Relaxed surfaces of LaSCl (P21/c)

Miller indices refer to the conventional cell with roughly a = 6.8 Å, b = 7.0 Å, c = 7.1 Å, beta = 99.0°. A slab's termination, or an adsorbate's site, needn't be the most stable one. Unless it was free, the lattice is the bulk crystal's, which may come from another functional.

A (100) slab (8 Cl, 8 La and 8 S atoms), relaxed in r2SCAN+rVV10:
24
Lattice="7.0163 0 0 0 7.0865 0 0 0 28.5393" pbc="T T F"
Cl 2.013 2.627 7.848
Cl 1.495 6.17 7.848
La 0.412 1.055 9.581
La 3.097 4.598 9.581
S 5.293 2.846 10.366
S 5.232 6.389 10.366
S 1.722 2.855 11.358
S 1.786 6.399 11.358
La 3.85 1.116 12.143
La 6.674 4.659 12.143
Cl 4.605 3.471 13.809
Cl 5.92 7.014 13.809
Cl 2.411 0.904 14.73
Cl 1.097 4.447 14.73
La 3.166 3.259 16.396
La 0.342 6.802 16.396
S 5.295 1.519 17.181
S 5.23 5.063 17.181
S 1.724 1.529 18.174
S 1.785 5.072 18.174
La 6.605 3.32 18.958
La 3.92 6.863 18.958
Cl 5.003 1.748 20.691
Cl 5.522 5.291 20.691

A (11-1) slab (12 Cl, 12 La and 12 S atoms), relaxed in r2SCAN+rVV10:
36
Lattice="8.956 0 0 4.4217 8.8818 0 0 0 27.6196" pbc="T T F"
Cl 9.118 6.945 7.91
S 4.204 7.864 8.301
S 6.805 3.601 8.473
Cl 10.811 3.787 9.019
La 6.566 6.411 9.04
La 8.717 1.603 9.285
Cl 2.56 0.455 9.686
La 4.487 2.687 9.801
La 11.15 6.712 9.946
S 6.343 0.637 10.424
S 4.609 5.337 10.758
Cl 8.482 5.851 11.16
Cl 9.213 1.745 12.145
S 4.109 2.368 12.592
S 11.314 7.062 12.853
La 6.543 0.994 13.241
La 4.259 5.06 13.574
Cl 6.204 7.319 13.58
Cl 6.948 3.834 14.04
La 8.894 6.093 14.046
La 2.188 1.277 14.378
S 10.795 4.091 14.767
S 9.043 8.785 15.027
Cl 8.473 0.526 15.475
Cl 4.67 5.302 16.459
S 8.543 5.817 16.862
S 2.387 1.634 17.195
La 10.958 4.441 17.674
La 8.665 8.466 17.819
Cl 6.17 1.816 17.934
La 8.969 0.668 18.334
La 6.586 4.742 18.58
Cl 11.298 7.367 18.6
S 6.348 7.552 19.147
S 8.948 3.29 19.318
Cl 4.035 4.208 19.709

A (111) slab (12 Cl, 12 La and 12 S atoms), relaxed in r2SCAN+rVV10:
36
Lattice="9.9216 0 0 -3.9934 9.1378 0 0 0 26.4922" pbc="T T F"
Cl 1.398 4.243 7.974
S 7.306 5.152 8.307
S 8.983 0.5 8.616
Cl 4.342 1.811 8.617
La 7.03 2.54 9.319
La 1.467 1.791 9.423
La 5.542 7.011 9.547
La -0.239 5.854 9.679
S -1.904 8.175 10.133
Cl 2.599 6.884 10.164
S -0.575 3.307 10.797
Cl 5.468 4.404 11.114
Cl 6.464 1.098 11.744
S 2.431 2.029 12.081
Cl 5.272 7.777 12.324
S -0.054 6.332 12.51
La -1.87 8.476 13.015
La 2.416 7.634 13.073
La 0.491 3.684 13.419
La 4.777 2.843 13.477
S 2.961 4.986 13.982
Cl 7.557 3.542 14.168
S 4.47 0.152 14.412
Cl 0.437 1.083 14.748
Cl -2.561 6.914 15.378
S 3.483 8.012 15.695
Cl 0.308 4.435 16.329
S 4.812 3.143 16.359
La 3.146 5.465 16.813
La 7.287 4.307 16.945
La 5.434 0.39 17.069
La 5.799 8.778 17.173
Cl 2.558 0.37 17.875
S 7.84 1.68 17.876
S 5.523 6.167 18.185
Cl 1.51 7.075 18.518
